Relaxed point defects in Zn2TeSe (R3m)

Each is one defect in a periodic cell, named by the atoms that it adds and removes. Nearby atoms may have rearranged, and its site needn't be the most stable one. Unless it was free, the lattice is the bulk crystal's, which may come from another functional.

Al in place of one Zn atom (AlSe12Te12Zn23, charge -1), relaxed in HSE06:
48
Lattice="-8.3426 2.4083 -6.8054 -2.0857 -8.4291 -6.8054 -10.4283 1.2042 6.8054" pbc="T T T"
Se -10.897 -5.817 -11.008
Zn -10.522 -3.502 -10.366
Te -6.227 -3.698 -7.783
Te -14.542 -3.593 -7.813
Te -3.918 -7.414 -7.653
Te -10.398 -3.548 -7.728
Te -8.329 0.036 -7.726
Zn -4.147 -4.976 -6.867
Zn -8.348 -4.925 -6.885
Zn -16.604 -4.786 -6.79
Zn -12.478 -4.801 -6.793
Zn -6.284 -1.316 -6.777
Zn -10.445 -1.149 -6.73
Al -7.473 1.939 -6.078
Se -8.363 -4.854 -4.391
Se -4.202 -4.776 -4.399
Se -16.404 -4.756 -4.345
Se -12.456 -4.793 -4.336
Se -6.263 -1.413 -4.327
Se -18.776 -1.204 -4.293
Se -14.588 -1.176 -4.343
Se -10.445 -1.166 -4.287
Zn -6.041 1.123 -4.267
Zn -10.427 -6.042 -3.635
Zn -6.256 -6.012 -3.648
Zn -8.379 -2.473 -3.593
Zn -4.165 -2.457 -3.577
Zn -16.642 -2.409 -3.601
Zn -12.503 -2.397 -3.59
Zn -14.686 1.223 -3.605
Zn -10.712 1.255 -3.565
Zn -14.486 -5.994 -3.43
Te -6.251 1.203 -1.264
Te -10.41 -6.018 -0.942
Te -12.531 -2.397 -0.943
Te -8.363 -2.428 -0.948
Te -4.17 -2.37 -0.942
Te -14.65 1.211 -0.944
Te -10.472 1.207 -0.928
Zn -8.271 0.045 -0.107
Zn -4.168 0.135 -0.131
Zn -6.246 -3.603 0.001
Zn -10.458 -3.6 0.057
Zn -12.56 0.01 0.057
Se -8.392 0.007 2.397
Se -4.352 0.04 2.379
Se -12.534 0.013 2.504
Zn -10.458 -1.178 3.176

In in place of one Zn atom (InSe12Te12Zn23, charge +1), loosely relaxed in r2SCAN:
48
Lattice="-8.3426 2.4083 -6.8054 -2.0857 -8.4291 -6.8054 -10.4283 1.2042 6.8054" pbc="T T T"
Se -10.433 -6.029 -11.139
Zn -10.435 -3.625 -10.419
Te -4.174 -7.216 -7.763
Te -14.612 -3.599 -7.784
Te -10.424 -3.605 -7.775
Te -6.243 -3.603 -7.782
Te -8.335 -0.01 -7.769
Zn -12.521 -4.809 -6.865
Zn -8.335 -4.816 -6.863
Zn -16.636 -4.856 -6.78
Zn -4.172 -4.809 -6.8
Zn -14.582 -1.2 -6.802
Zn -10.432 -1.201 -6.807
Zn -6.253 -1.207 -6.799
Zn -8.41 2.367 -6.772
Se -12.605 -4.764 -4.386
Se -8.267 -4.777 -4.387
Se -4.159 -4.816 -4.352
Se -14.6 -1.206 -4.356
Se -10.421 -1.198 -4.353
Se -6.252 -1.198 -4.352
Se -16.693 -4.82 -4.338
Se -18.774 -1.221 -4.339
Se -12.504 2.405 -4.349
Zn -14.662 -6.061 -3.584
In -10.438 -6.034 -3.588
Zn -6.2 -6.048 -3.608
Zn -16.681 -2.409 -3.612
Zn -8.334 -2.356 -3.608
Zn -4.188 -2.414 -3.608
Zn -12.509 -2.345 -3.601
Zn -14.543 1.171 -3.598
Zn -10.426 1.204 -3.608
Zn -6.265 1.196 -3.61
Te -12.514 -2.403 -0.969
Te -8.33 -2.43 -0.978
Te -4.165 -2.404 -0.968
Te -14.591 1.194 -0.965
Te -10.426 1.199 -0.961
Te -6.249 1.198 -0.966
Te -10.432 -6.022 -0.827
Zn -10.431 -3.549 0.025
Zn -12.51 -0.005 0.014
Zn -8.338 -0.017 -0.049
Zn -4.168 -0.004 0.004
Se -8.345 -0.114 2.427
Se -12.528 -0.009 2.461
Zn -10.499 -1.253 3.216

In in place of one Zn atom (InSe12Te12Zn23, charge -1), loosely relaxed in r2SCAN:
48
Lattice="-8.3426 2.4083 -6.8054 -2.0857 -8.4291 -6.8054 -10.4283 1.2042 6.8054" pbc="T T T"
Se -10.711 -5.93 -10.774
Zn -10.53 -3.557 -10.346
Te -8.4 -0.097 -7.891
Te -6.183 -3.679 -7.806
Te -14.524 -3.576 -7.809
Te -3.885 -7.421 -7.665
Te -10.413 -3.561 -7.705
Zn -4.143 -5.004 -6.871
Zn -8.307 -4.817 -6.881
Zn -16.606 -4.752 -6.82
Zn -12.486 -4.814 -6.795
Zn -6.308 -1.29 -6.828
Zn -10.488 -1.16 -6.745
Se -12.514 -4.794 -4.355
Se -8.334 -4.803 -4.424
Se -4.199 -4.803 -4.396
Se -18.799 -1.257 -4.379
Se -14.606 -1.173 -4.363
Se -12.624 2.436 -4.379
Se -16.538 -4.783 -4.334
Se -6.294 -1.315 -4.345
Se -10.466 -1.151 -4.306
Zn -10.428 -5.999 -3.747
Zn -6.227 1.196 -3.725
Zn -6.266 -6.004 -3.647
Zn -16.662 -2.408 -3.628
Zn -12.519 -2.397 -3.609
Zn -8.39 -2.434 -3.618
Zn -4.207 -2.449 -3.61
Zn -14.678 1.231 -3.64
Zn -10.641 1.261 -3.499
Zn -14.56 -6.001 -3.444
Te -10.299 -5.9 -1.137
Te -12.554 -2.387 -0.962
Te -8.35 -2.383 -0.975
Te -4.196 -2.366 -0.963
Te -14.663 1.241 -0.988
Te -6.197 1.206 -1.044
Te -10.509 1.185 -0.868
Zn -8.312 0.042 -0.064
Zn -4.059 0.085 -0.055
Zn -10.455 -3.575 -0.016
Zn -6.268 -3.582 -0.008
Zn -12.625 0.005 0.053
In -17.56 2.978 0.634
Se -8.407 0.007 2.401
Se -12.576 0.006 2.482
Zn -10.498 -1.242 3.082

In in place of one Zn atom (InSe12Te12Zn23, atomic moments summing to 0.7 μB), relaxed in r2SCAN:
48
Lattice="-8.3426 2.4083 -6.8054 -2.0857 -8.4291 -6.8054 -10.4283 1.2042 6.8054" pbc="T T T"
Se -10.471 -6.049 -11.114
Zn -10.427 -3.652 -10.397
Te -4.181 -7.223 -7.751
Te -14.626 -3.603 -7.808
Te -6.214 -3.587 -7.8
Te -10.428 -3.626 -7.745
Te -8.347 -0.004 -7.745
Zn -16.673 -4.837 -6.777
Zn -12.558 -4.799 -6.826
Zn -8.293 -4.793 -6.85
Zn -10.434 -1.215 -6.789
Zn -8.384 2.392 -6.755
Se -4.097 -4.804 -4.355
Se -12.773 -4.714 -4.388
Se -8.057 -4.655 -4.425
Se -14.589 -1.199 -4.374
Se -6.207 -1.156 -4.353
Se -16.742 -4.809 -4.33
Se -18.782 -1.263 -4.328
Se -10.423 -1.21 -4.339
Se -12.513 2.41 -4.338
In -10.405 -6.015 -3.762
Zn -14.721 -6.034 -3.583
Zn -6.147 -6.013 -3.635
Zn -16.66 -2.403 -3.623
Zn -12.532 -2.366 -3.61
Zn -4.161 -2.405 -3.608
Zn -8.28 -2.323 -3.63
Zn -14.57 1.163 -3.61
Zn -10.461 1.183 -3.585
Zn -6.288 1.213 -3.59
Te -12.5 -2.4 -0.967
Te -8.345 -2.438 -0.999
Te -4.163 -2.405 -0.963
Te -14.583 1.203 -0.967
Te -10.444 -6.036 -0.855
Te -10.427 1.203 -0.938
Te -6.265 1.204 -0.938
Zn -14.586 -3.604 0.002
Zn -10.431 -3.602 0.028
Zn -6.253 -3.613 -0.016
Zn -16.673 0.009 0.004
Zn -12.513 -0.004 0.029
Zn -8.349 -0.049 -0.017
Zn -4.179 -0.002 0.018
Se -8.384 -0.285 2.42
Se -12.516 -0.003 2.48
Zn -10.501 -1.31 3.23

In in place of one Zn atom (InSe12Te12Zn23, charge +1), loosely relaxed in HSE06:
48
Lattice="-8.3426 2.4083 -6.8054 -2.0857 -8.4291 -6.8054 -10.4283 1.2042 6.8054" pbc="T T T"
Se -10.428 -6.028 -11.14
Zn -10.44 -3.624 -10.421
Te -4.176 -7.209 -7.768
Te -14.6 -3.599 -7.775
Te -10.428 -3.597 -7.779
Te -6.244 -3.612 -7.771
Te -8.335 -0.011 -7.762
Zn -12.514 -4.819 -6.865
Zn -8.342 -4.817 -6.871
Zn -16.626 -4.858 -6.779
Zn -4.17 -4.811 -6.797
Zn -14.58 -1.196 -6.806
Zn -10.431 -1.199 -6.805
Zn -6.255 -1.212 -6.8
Zn -8.414 2.368 -6.773
Se -12.606 -4.768 -4.384
Se -8.259 -4.777 -4.392
Se -4.164 -4.813 -4.35
Se -14.599 -1.214 -4.357
Se -10.426 -1.192 -4.353
Se -6.253 -1.203 -4.352
Se -12.505 2.399 -4.354
Se -16.698 -4.813 -4.338
Se -18.777 -1.22 -4.344
Zn -14.67 -6.062 -3.588
Zn -6.196 -6.056 -3.605
In -10.438 -6.026 -3.593
Zn -16.685 -2.408 -3.604
Zn -8.342 -2.351 -3.608
Zn -4.185 -2.415 -3.605
Zn -12.506 -2.347 -3.595
Zn -14.541 1.165 -3.595
Zn -10.424 1.205 -3.606
Zn -6.264 1.194 -3.61
Te -12.517 -2.403 -0.963
Te -8.33 -2.418 -0.973
Te -4.163 -2.404 -0.968
Te -14.597 1.194 -0.964
Te -10.434 1.193 -0.965
Te -6.239 1.197 -0.968
Te -10.432 -6.03 -0.815
Zn -8.337 -0.004 -0.056
Zn -10.432 -3.548 0.021
Zn -12.514 -0.002 0.008
Zn -4.167 -0.006 0
Se -8.34 -0.108 2.423
Se -12.524 -0.013 2.457
Zn -10.495 -1.251 3.221

In in place of one Zn atom (InSe12Te12Zn23, atomic moments summing to 0.7 μB), relaxed in HSE06:
48
Lattice="-8.3426 2.4083 -6.8054 -2.0857 -8.4291 -6.8054 -10.4283 1.2042 6.8054" pbc="T T T"
Se -10.465 -6.051 -11.127
Zn -10.425 -3.661 -10.39
Te -14.619 -3.605 -7.801
Te -6.214 -3.593 -7.801
Te -4.184 -7.22 -7.749
Te -10.432 -3.622 -7.737
Te -8.345 -0.012 -7.744
Zn -16.685 -4.822 -6.793
Zn -12.56 -4.805 -6.815
Zn -8.296 -4.795 -6.847
Zn -10.433 -1.211 -6.783
Zn -8.375 2.391 -6.773
Se -12.767 -4.721 -4.377
Se -8.071 -4.667 -4.421
Se -14.582 -1.205 -4.377
Se -16.741 -4.805 -4.339
Se -4.093 -4.806 -4.349
Se -18.791 -1.267 -4.342
Se -10.424 -1.21 -4.331
Se -6.209 -1.148 -4.349
Se -12.517 2.408 -4.331
In -10.408 -6.014 -3.817
Zn -14.72 -6.036 -3.579
Zn -6.149 -6.011 -3.629
Zn -16.664 -2.398 -3.629
Zn -12.533 -2.371 -3.6
Zn -4.163 -2.405 -3.603
Zn -8.279 -2.33 -3.63
Zn -14.573 1.157 -3.601
Zn -10.457 1.184 -3.582
Zn -6.287 1.223 -3.579
Te -12.497 -2.398 -0.959
Te -8.344 -2.434 -0.997
Te -4.161 -2.406 -0.962
Te -14.581 1.208 -0.96
Te -10.452 -6.039 -0.92
Te -10.422 1.199 -0.934
Te -6.263 1.199 -0.926
Zn -14.581 -3.607 0.004
Zn -10.432 -3.616 0.011
Zn -6.248 -3.612 -0.021
Zn -8.349 -0.054 -0.004
Zn -16.672 0.008 0.004
Zn -12.509 -0.002 0.028
Zn -4.176 -0.006 0.022
Se -8.382 -0.275 2.432
Se -12.513 -0.009 2.48
Zn -10.499 -1.313 3.232

In in place of one Zn atom (InSe12Te12Zn23, charge -1), relaxed in HSE06:
48
Lattice="-8.3426 2.4083 -6.8054 -2.0857 -8.4291 -6.8054 -10.4283 1.2042 6.8054" pbc="T T T"
Se -10.483 -6.057 -11.17
Zn -10.402 -3.698 -10.361
Te -14.63 -3.612 -7.776
Te -6.191 -3.579 -7.814
Te -4.205 -7.231 -7.722
Te -10.432 -3.653 -7.693
Te -8.365 -0.027 -7.72
Zn -16.797 -4.758 -6.85
Zn -8.251 -4.767 -6.77
Zn -12.598 -4.793 -6.708
Zn -10.441 -1.233 -6.745
In -10.372 -5.986 -4.534
Se -16.809 -4.784 -4.37
Se -7.861 -4.546 -4.379
Se -18.8 -1.328 -4.368
Se -14.569 -1.191 -4.378
Se -4.034 -4.808 -4.332
Se -12.922 -4.675 -4.295
Se -10.423 -1.223 -4.294
Se -6.18 -1.095 -4.333
Se -12.523 2.414 -4.293
Zn -14.814 -6.017 -3.557
Zn -6.081 -5.996 -3.586
Zn -16.646 -2.389 -3.64
Zn -12.564 -2.375 -3.559
Zn -4.158 -2.403 -3.593
Zn -8.229 -2.281 -3.589
Zn -14.592 1.14 -3.562
Zn -10.461 1.18 -3.568
Zn -6.316 1.263 -3.554
Te -10.456 -6.038 -1.206
Te -8.357 -2.438 -0.973
Te -12.477 -2.389 -0.923
Te -4.156 -2.401 -0.945
Te -14.562 1.221 -0.928
Te -10.405 1.215 -0.902
Te -6.286 1.215 -0.886
Zn -12.459 -7.195 -0.051
Zn -10.429 -3.743 -0.041
Zn -14.568 -3.605 0.016
Zn -6.254 -3.612 -0.022
Zn -16.662 0.02 0.014
Zn -8.361 -0.087 0.095
Zn -12.494 0.009 0.061
Zn -4.196 0 0.06
Se -8.419 -0.423 2.509
Se -12.517 -0.006 2.514
Zn -10.523 -1.394 3.251

Sc in place of one Zn atom (ScSe12Te12Zn23, charge -1), relaxed in r2SCAN:
48
Lattice="-8.3426 2.4083 -6.8054 -2.0857 -8.4291 -6.8054 -10.4283 1.2042 6.8054" pbc="T T T"
Zn -10.438 -6.014 -13.559
Se -10.404 -6.003 -11.108
Zn -10.468 -3.537 -10.479
Te -14.531 -3.629 -7.751
Te -10.431 -3.576 -7.818
Te -6.182 -3.569 -7.799
Te -8.323 0.014 -7.759
Te -4.143 -7.172 -7.722
Zn -8.32 -4.71 -6.898
Zn -12.477 -4.817 -6.755
Zn -10.426 -1.188 -6.805
Zn -16.604 -4.779 -6.683
Zn -4.125 -4.759 -6.711
Se -8.14 -4.554 -4.5
Se -14.561 -1.25 -4.378
Se -18.735 -1.235 -4.355
Se -10.423 -1.179 -4.351
Se -12.439 2.278 -4.373
Se -12.498 -4.813 -4.306
Se -4.148 -4.787 -4.322
Se -6.186 -1.127 -4.343
Se -16.655 -4.816 -4.247
Sc -10.089 -6.104 -3.71
Zn -4.1 -2.457 -3.664
Zn -8.301 -2.281 -3.693
Zn -16.634 -2.395 -3.62
Zn -12.484 -2.401 -3.615
Zn -14.521 1.126 -3.628
Zn -10.386 1.2 -3.602
Zn -6.244 1.235 -3.561
Zn -14.574 -6.015 -3.545
Zn -7.609 -6.86 -3.075
Te -12.473 -2.384 -0.975
Te -8.307 -2.443 -1.03
Te -4.14 -2.377 -1.002
Te -10.391 -6.044 -0.871
Te -14.566 1.241 -0.948
Te -10.384 1.21 -0.95
Te -6.24 1.239 -0.909
Zn -10.406 -3.598 0.001
Zn -6.212 -3.62 -0.038
Zn -8.329 -0.072 -0.039
Zn -16.656 0.025 0.016
Zn -12.493 0.026 0.012
Zn -4.149 0.001 0.02
Se -8.356 -0.214 2.407
Se -12.472 0.034 2.467
Zn -10.467 -1.27 3.188

Sc in place of one Zn atom (ScSe12Te12Zn23, atomic moments summing to 0.7 μB), loosely relaxed in r2SCAN:
48
Lattice="-8.3426 2.4083 -6.8054 -2.0857 -8.4291 -6.8054 -10.4283 1.2042 6.8054" pbc="T T T"
Zn -10.429 -6.023 -13.579
Se -10.435 -6.031 -11.134
Zn -10.421 -3.636 -10.408
Te -14.632 -3.608 -7.786
Te -10.436 -3.614 -7.756
Te -6.238 -3.599 -7.78
Te -8.346 0.003 -7.752
Te -4.166 -7.227 -7.749
Zn -16.698 -4.829 -6.768
Zn -12.559 -4.804 -6.838
Zn -8.32 -4.801 -6.842
Zn -10.429 -1.203 -6.792
Se -12.669 -4.757 -4.395
Se -8.133 -4.696 -4.389
Se -14.607 -1.209 -4.366
Se -6.235 -1.176 -4.35
Se -16.713 -4.817 -4.32
Se -4.132 -4.817 -4.349
Se -18.777 -1.239 -4.332
Se -10.436 -1.199 -4.339
Se -12.508 2.395 -4.338
Sc -10.388 -6.008 -3.752
Zn -6.161 -6.05 -3.598
Zn -14.676 -6.041 -3.584
Zn -16.681 -2.41 -3.613
Zn -12.542 -2.368 -3.607
Zn -4.183 -2.414 -3.604
Zn -8.318 -2.316 -3.598
Zn -14.573 1.158 -3.605
Zn -10.425 1.202 -3.604
Zn -6.27 1.211 -3.592
Te -12.503 -2.407 -0.967
Te -8.347 -2.443 -0.976
Te -4.164 -2.403 -0.959
Te -14.586 1.206 -0.963
Te -10.431 1.202 -0.959
Te -10.418 -6.027 -0.916
Te -6.262 1.199 -0.941
Zn -14.591 -3.607 0.001
Zn -10.44 -3.625 0.024
Zn -6.251 -3.618 -0.008
Zn -16.679 0.008 0
Zn -12.517 -0.009 0.02
Zn -8.356 -0.046 -0.032
Zn -4.167 0.003 0.014
Se -8.372 -0.183 2.412
Se -12.533 -0.009 2.473
Zn -10.49 -1.272 3.217

Sc in place of one Zn atom (ScSe12Te12Zn23, atomic moments summing to 0.7 μB), loosely relaxed in HSE06:
48
Lattice="-8.3426 2.4083 -6.8054 -2.0857 -8.4291 -6.8054 -10.4283 1.2042 6.8054" pbc="T T T"
Se -10.454 -6.044 -11.125
Zn -10.427 -3.646 -10.395
Te -4.165 -7.224 -7.754
Te -14.629 -3.607 -7.796
Te -6.223 -3.599 -7.784
Te -10.438 -3.614 -7.744
Te -8.342 0.004 -7.744
Zn -8.312 -4.8 -6.851
Zn -16.7 -4.814 -6.776
Zn -12.565 -4.803 -6.824
Zn -10.429 -1.202 -6.786
Zn -8.351 2.406 -6.768
Se -12.671 -4.761 -4.385
Se -8.159 -4.709 -4.406
Se -14.601 -1.214 -4.37
Se -16.713 -4.814 -4.325
Se -4.123 -4.812 -4.347
Se -18.786 -1.24 -4.331
Se -10.434 -1.211 -4.334
Se -6.227 -1.167 -4.347
Se -12.524 2.404 -4.336
Sc -10.388 -6.01 -3.74
Zn -14.669 -6.03 -3.591
Zn -6.182 -6.021 -3.624
Zn -16.68 -2.406 -3.62
Zn -12.543 -2.391 -3.604
Zn -4.167 -2.407 -3.604
Zn -8.304 -2.345 -3.621
Zn -14.594 1.158 -3.604
Zn -10.455 1.189 -3.593
Zn -6.274 1.216 -3.585
Te -12.496 -2.406 -0.962
Te -8.35 -2.433 -0.987
Te -4.165 -2.404 -0.962
Te -14.586 1.217 -0.962
Te -10.428 1.199 -0.951
Te -10.44 -6.031 -0.925
Te -6.26 1.194 -0.935
Zn -14.58 -3.613 0.005
Zn -10.436 -3.628 0.024
Zn -6.253 -3.614 -0.016
Zn -16.675 0.011 0.004
Zn -12.516 -0.004 0.019
Zn -8.352 -0.049 -0.015
Zn -4.167 -0.001 0.017
Se -8.372 -0.179 2.425
Se -12.516 -0.009 2.473
Zn -10.469 -1.274 3.224

Sc in place of one Zn atom (ScSe12Te12Zn23, charge -1), relaxed in HSE06:
48
Lattice="-8.3426 2.4083 -6.8054 -2.0857 -8.4291 -6.8054 -10.4283 1.2042 6.8054" pbc="T T T"
Zn -10.434 -6.015 -13.561
Se -10.399 -5.992 -11.114
Zn -10.475 -3.525 -10.474
Te -14.537 -3.634 -7.753
Te -10.435 -3.583 -7.809
Te -6.173 -3.567 -7.794
Te -8.322 0.016 -7.766
Te -4.143 -7.177 -7.724
Zn -8.312 -4.72 -6.897
Zn -12.478 -4.812 -6.752
Zn -10.427 -1.186 -6.811
Zn -16.589 -4.782 -6.682
Zn -4.119 -4.765 -6.711
Se -8.153 -4.555 -4.497
Se -18.732 -1.237 -4.353
Se -14.558 -1.239 -4.382
Se -10.433 -1.181 -4.358
Se -12.444 2.277 -4.371
Se -12.466 -4.822 -4.293
Se -4.174 -4.801 -4.323
Se -6.179 -1.138 -4.34
Se -16.652 -4.822 -4.246
Sc -10.091 -6.099 -3.708
Zn -4.097 -2.466 -3.662
Zn -8.307 -2.278 -3.684
Zn -14.557 -6.009 -3.552
Zn -16.628 -2.397 -3.619
Zn -12.491 -2.41 -3.614
Zn -14.532 1.141 -3.622
Zn -10.383 1.199 -3.603
Zn -6.245 1.227 -3.566
Zn -7.604 -6.854 -3.085
Te -12.475 -2.383 -0.972
Te -8.301 -2.438 -1.023
Te -4.153 -2.376 -1.003
Te -10.38 -6.049 -0.868
Te -14.569 1.248 -0.949
Te -10.392 1.214 -0.948
Te -6.243 1.229 -0.916
Zn -10.404 -3.595 0
Zn -6.213 -3.626 -0.039
Zn -8.33 -0.062 -0.039
Zn -16.654 0.032 0.016
Zn -12.495 0.02 0.008
Zn -4.147 0.008 0.015
Se -8.363 -0.206 2.41
Se -12.477 0.04 2.463
Zn -10.476 -1.269 3.188

Sb in place of one Zn atom (SbSe12Te12Zn23, charge +3), loosely relaxed in r2SCAN:
48
Lattice="-8.3426 2.4083 -6.8054 -2.0857 -8.4291 -6.8054 -10.4283 1.2042 6.8054" pbc="T T T"
Se -10.442 -6.023 -11.152
Zn -10.446 -3.483 -10.4
Te -4.329 -7.064 -7.796
Te -14.615 -3.584 -7.768
Te -10.433 -3.637 -7.782
Te -6.292 -3.629 -7.78
Te -8.281 -0.221 -7.798
Zn -12.543 -4.813 -6.817
Zn -8.369 -4.828 -6.769
Zn -14.584 -1.193 -6.775
Zn -16.592 -4.896 -6.739
Zn -10.517 -1.266 -6.75
Se -12.517 -4.81 -4.359
Se -16.679 -4.812 -4.322
Se -8.357 -4.827 -4.337
Se -4.201 -4.796 -4.301
Se -18.758 -1.203 -4.327
Se -14.595 -1.202 -4.338
Se -10.432 -1.235 -4.334
Se -6.258 -1.24 -4.302
Se -12.544 2.422 -4.337
Zn -10.452 -6.037 -3.766
Zn -14.574 -6.026 -3.747
Zn -6.288 -6.028 -3.593
Zn -16.65 -2.393 -3.631
Zn -12.533 -2.41 -3.625
Zn -8.365 -2.438 -3.592
Zn -4.16 -2.397 -3.586
Zn -10.58 1.12 -3.593
Zn -6.167 1.126 -3.602
Zn -14.608 1.187 -3.628
Te -10.301 -5.951 -0.99
Te -12.507 -2.38 -0.979
Te -8.326 -2.433 -0.964
Te -4.149 -2.39 -0.958
Te -14.564 1.196 -0.981
Te -10.402 1.221 -0.984
Te -6.284 1.217 -0.981
Zn -12.469 0.019 0.008
Zn -8.356 -0.024 -0.015
Zn -10.448 -3.495 0.058
Zn -14.568 -3.434 0.107
Zn -16.508 -0.057 0.106
Zn -4.268 -0.038 0.054
Se -8.339 -0.01 2.444
Se -12.508 0.004 2.469
Zn -10.42 -1.184 3.057
Sb -10.465 1.188 6.69

Sb in place of one Zn atom (SbSe12Te12Zn23, charge +2, atomic moments summing to 0.7 μB), loosely relaxed in r2SCAN:
48
Lattice="-8.3426 2.4083 -6.8054 -2.0857 -8.4291 -6.8054 -10.4283 1.2042 6.8054" pbc="T T T"
Se -10.442 -6.027 -10.888
Zn -10.443 -3.517 -10.361
Te -4.333 -7.121 -7.862
Te -8.335 -0.19 -7.864
Te -14.596 -3.593 -7.774
Te -6.255 -3.608 -7.78
Te -10.419 -3.614 -7.745
Zn -16.628 -4.854 -6.789
Zn -12.527 -4.811 -6.818
Zn -8.331 -4.813 -6.794
Zn -14.592 -1.201 -6.784
Zn -10.502 -1.237 -6.74
Se -16.698 -4.81 -4.361
Se -12.521 -4.807 -4.366
Se -8.335 -4.816 -4.359
Se -18.769 -1.221 -4.359
Se -4.184 -4.809 -4.322
Se -14.599 -1.203 -4.345
Se -10.431 -1.215 -4.32
Se -6.266 -1.214 -4.327
Se -12.518 2.409 -4.317
Zn -14.593 -6.025 -3.762
Zn -10.438 -6.027 -3.79
Zn -6.275 -6.026 -3.599
Zn -16.664 -2.4 -3.626
Zn -12.53 -2.407 -3.622
Zn -8.355 -2.429 -3.602
Zn -4.184 -2.404 -3.597
Zn -6.181 1.147 -3.561
Zn -14.603 1.19 -3.626
Zn -10.53 1.14 -3.534
Te -10.281 -5.931 -1.093
Te -12.51 -2.401 -0.979
Te -8.322 -2.416 -0.972
Te -4.162 -2.401 -0.959
Te -14.59 1.208 -0.98
Te -10.431 1.203 -0.925
Te -6.252 1.211 -0.942
Sb -12.508 -7.218 -0.017
Zn -10.432 -3.536 0.017
Zn -12.519 -0.003 0.013
Zn -8.345 -0.015 -0.016
Zn -14.576 -3.518 0.064
Zn -16.594 -0.02 0.06
Zn -4.234 -0.048 0.069
Se -8.34 -0.013 2.438
Se -12.53 -0.006 2.46
Zn -10.431 -1.199 3.043

Sb in place of one Zn atom (SbSe12Te12Zn23, charge -1), loosely relaxed in r2SCAN:
48
Lattice="-8.3426 2.4083 -6.8054 -2.0857 -8.4291 -6.8054 -10.4283 1.2042 6.8054" pbc="T T T"
Se -10.432 -6.088 -11.15
Zn -10.393 -3.713 -10.381
Te -4.188 -7.22 -7.761
Te -14.622 -3.624 -7.79
Te -6.213 -3.586 -7.822
Te -8.394 -0.053 -7.779
Te -10.455 -3.665 -7.725
Zn -8.286 -4.786 -6.847
Zn -10.472 -1.24 -6.775
Zn -6.279 -1.199 -6.812
Zn -8.404 2.347 -6.811
Zn -16.651 -4.867 -6.665
Zn -12.594 -4.825 -6.716
Zn -14.626 -1.247 -6.732
Se -7.863 -4.569 -4.456
Se -3.994 -4.763 -4.352
Se -18.813 -1.342 -4.383
Se -6.23 -1.123 -4.351
Se -12.308 2.489 -4.357
Se -12.705 -4.801 -4.326
Se -10.481 -1.261 -4.333
Se -14.598 -1.104 -4.343
Se -16.75 -4.777 -4.245
Sb -9.771 -6.509 -3.682
Zn -12.716 -2.466 -3.696
Zn -16.583 -2.328 -3.673
Zn -8.321 -2.298 -3.652
Zn -14.675 -5.962 -3.619
Zn -6 -5.961 -3.624
Zn -4.195 -2.382 -3.584
Zn -10.395 1.11 -3.585
Zn -6.272 1.226 -3.538
Zn -14.496 2.276 -3.262
Te -8.344 -2.489 -1.045
Te -12.512 -2.415 -1.01
Te -10.406 -6.107 -0.891
Te -4.205 -2.419 -0.945
Te -14.576 1.195 -0.895
Te -10.435 1.198 -0.945
Te -6.319 1.172 -0.864
Zn -14.579 -3.595 0.006
Zn -10.455 -3.622 -0.042
Zn -8.446 -0.132 0.02
Zn -12.489 -0.047 0.026
Zn -4.177 -0.005 0.011
Se -8.519 -0.66 2.367
Se -12.594 0.018 2.476
Zn -10.669 -1.362 3.175

Sb in place of one Zn atom (SbSe12Te12Zn23, charge +1), relaxed in HSE06:
48
Lattice="-8.3426 2.4083 -6.8054 -2.0857 -8.4291 -6.8054 -10.4283 1.2042 6.8054" pbc="T T T"
Se -10.449 -6.035 -11.179
Zn -10.419 -3.664 -10.399
Te -4.208 -7.21 -7.776
Te -14.598 -3.592 -7.796
Te -6.219 -3.592 -7.811
Te -8.347 -0.043 -7.775
Te -10.421 -3.633 -7.74
Zn -16.642 -4.845 -6.84
Zn -12.545 -4.814 -6.824
Zn -8.283 -4.784 -6.823
Zn -10.445 -1.218 -6.795
Se -16.757 -4.79 -4.39
Se -4.081 -4.808 -4.358
Se -12.791 -4.736 -4.353
Se -8.005 -4.624 -4.383
Se -18.784 -1.284 -4.39
Se -14.583 -1.199 -4.384
Se -6.203 -1.132 -4.359
Se -10.416 -1.201 -4.344
Se -12.506 2.416 -4.343
Sb -10.417 -6.019 -3.866
Zn -14.786 -6.074 -3.588
Zn -6.098 -6.027 -3.616
Zn -16.661 -2.397 -3.634
Zn -4.177 -2.412 -3.613
Zn -12.52 -2.325 -3.598
Zn -8.268 -2.27 -3.62
Zn -14.531 1.151 -3.6
Zn -10.439 1.198 -3.611
Zn -6.293 1.235 -3.593
Te -10.459 -6.039 -1
Te -12.519 -2.396 -0.977
Te -8.323 -2.422 -0.993
Te -4.155 -2.398 -0.978
Te -14.591 1.193 -0.979
Te -10.422 1.203 -0.957
Te -6.271 1.219 -0.934
Zn -14.594 -3.605 0.003
Zn -10.432 -3.562 -0.034
Zn -6.228 -3.598 -0.022
Zn -0.096 -0.058 -0.022
Zn -16.675 -0.001 0.002
Zn -12.508 0.004 0.005
Zn -8.352 -0.036 -0.018
Zn -4.191 -0.005 0.011
Se -8.41 -0.289 2.451
Se -12.535 -0.015 2.453
Zn -10.564 -1.344 3.219
